Relaxed surfaces of RbPb2BrI4 (C2/m)

Miller indices refer to the conventional cell with roughly a = 12.5 Å, b = 12.5 Å, c = 9.8 Å, beta = 129.7°. A slab's termination, or an adsorbate's site, needn't be the most stable one. Unless it was free, the lattice is the bulk crystal's, which may come from another functional.

A (11-2) slab (12 Br, 48 I, 24 Pb and 12 Rb atoms), relaxed in r2SCAN+rVV10 with the first 34 atoms held:
96
Lattice="15.8428 0 0 -4.8764 17.0332 0 0 0 29.1007" pbc="T T F"
I -1.219 4.258 12.35
I -3.657 12.775 12.35
I 2.742 3.964 12.665
I 0.304 12.48 12.665
Pb 12.62 6.832 13.047
Pb 10.182 15.349 13.047
I 9.139 1.283 13.389
Br 0.041 7.782 13.365
I 6.701 9.799 13.389
Br -2.398 16.298 13.365
Rb 5.37 1.398 13.534
Rb 2.931 9.914 13.534
Pb 12.553 2.156 13.857
Pb 10.115 10.673 13.857
I 6.457 5.142 14.208
I 4.019 13.658 14.208
I 9.709 7.459 14.55
I 7.271 15.975 14.55
I 15.399 1.259 14.892
I 12.961 9.775 14.892
Pb 9.302 4.245 15.244
Pb 6.864 12.761 15.244
Rb 0.643 5.003 15.567
Rb -1.795 13.519 15.567
I 12.716 5.118 15.712
Br 3.534 7.135 15.736
I 10.278 13.635 15.712
Br 1.096 15.652 15.736
Pb 6.798 8.085 16.053
Pb 4.36 16.602 16.053
I 3.271 2.437 16.435
I 0.833 10.954 16.435
I 7.232 2.142 16.75
I 4.794 10.659 16.75
I 2.516 14.691 7.293
I 10.032 6.078 8.197
I 7.575 14.335 8.19
Pb 7.079 0.465 8.695
I 0.486 3.573 8.839
Pb 4.73 9.593 8.788
I -1.797 12.185 8.841
Rb 12.193 3.466 8.906
Br 9.732 0.983 9.005
Rb 9.962 11.963 8.988
Br 7.396 9.641 9.13
I 3.545 0.967 9.703
Pb 1.534 12.935 9.685
I 13.678 7.245 9.812
I 1.157 9.539 9.766
I 11.238 15.738 9.809
Pb 3.934 4.071 9.885
I 6.773 3.379 10.491
I 4.375 11.981 10.607
Pb 0.56 6.485 10.84
I 4.398 7.3 10.815
Pb -1.868 14.934 10.904
Rb 8.206 6.958 11.039
Rb 5.809 15.492 10.968
I 1.898 15.757 11.207
Br 13.393 0.826 11.288
Pb 0.547 1.694 11.304
Br 10.959 9.327 11.347
Pb -1.678 10.285 11.345
I 10.706 4.514 12.101
I 8.265 13.038 12.115
I 11.152 1.879 16.985
I 8.711 10.403 17
Pb 5.253 4.632 17.756
Br 8.458 5.59 17.754
Pb 3.028 13.223 17.797
Br 6.025 14.092 17.813
I -3.2 16.193 17.893
Rb 11.211 7.959 18.061
Rb 8.732 16.458 18.132
Pb 0.566 17.016 18.197
I -0.823 7.617 18.286
Pb 3.014 8.432 18.261
I -0.8 2.936 18.494
I -3.199 11.538 18.61
Pb -0.36 10.846 19.216
I 2.417 5.379 19.335
I 5.74 7.672 19.289
I 3.304 16.212 19.291
Pb 2.041 1.983 19.416
I 0.029 13.951 19.398
Br 12.021 5.276 19.971
Rb 9.455 2.954 20.113
Br 9.685 13.934 20.096
Rb 7.225 11.451 20.195
I 5.372 2.733 20.26
Pb -1.155 5.324 20.313
I 3.089 11.345 20.262
Pb -3.505 14.452 20.406
I 11.842 0.582 20.91
I 9.385 8.839 20.904
I 1.059 0.226 21.808

A (001) slab (6 Br, 24 I, 12 Pb and 6 Rb atoms), relaxed in r2SCAN+rVV10 with the first 18 atoms held:
48
Lattice="8.8588 0 0 0 8.8588 0 0 0 38.5961" pbc="T T F"
Rb 0.272 4.494 15.515
Rb 4.364 8.587 15.515
I 7.664 1.194 17.132
I 3.216 2.918 17.174
I 5.941 5.643 17.174
Br 1.527 7.332 17.334
Pb 1.542 1.266 19.298
Pb 6.019 2.84 19.267
I 0.138 4.291 19.298
Pb 3.116 5.743 19.33
Pb 7.593 7.317 19.298
I 4.567 8.721 19.298
Br 7.608 1.251 21.262
I 3.194 2.94 21.423
I 5.919 5.665 21.423
I 1.47 7.388 21.464
Rb 0.004 4.088 23.081
Rb 4.77 8.855 23.081
Rb 4.597 0.129 8.22
I 3.201 5.769 9.443
I 1.49 1.325 9.486
I 7.551 7.429 9.47
Br 5.803 2.931 9.759
I 0.062 4.371 11.569
Pb 5.977 5.782 11.613
Pb 1.546 7.315 11.616
Pb 7.473 1.446 11.719
Pb 3.079 2.961 11.656
I 4.491 8.787 11.809
Br 3.054 5.741 13.607
I 1.408 1.351 13.785
I 5.858 3.056 13.84
I 7.58 7.417 13.773
I 1.555 1.166 24.823
I 3.276 5.527 24.756
I 7.726 7.232 24.811
Br 6.08 2.842 24.989
I 4.644 8.655 26.787
Pb 6.056 5.622 26.94
Pb 1.661 7.137 26.877
Pb 7.589 1.268 26.98
Pb 3.158 2.8 26.984
I 0.214 4.212 27.027
Br 3.332 5.652 28.838
I 1.584 1.154 29.126
I 7.645 7.257 29.111
I 5.934 2.813 29.153
Rb 4.538 8.453 30.376
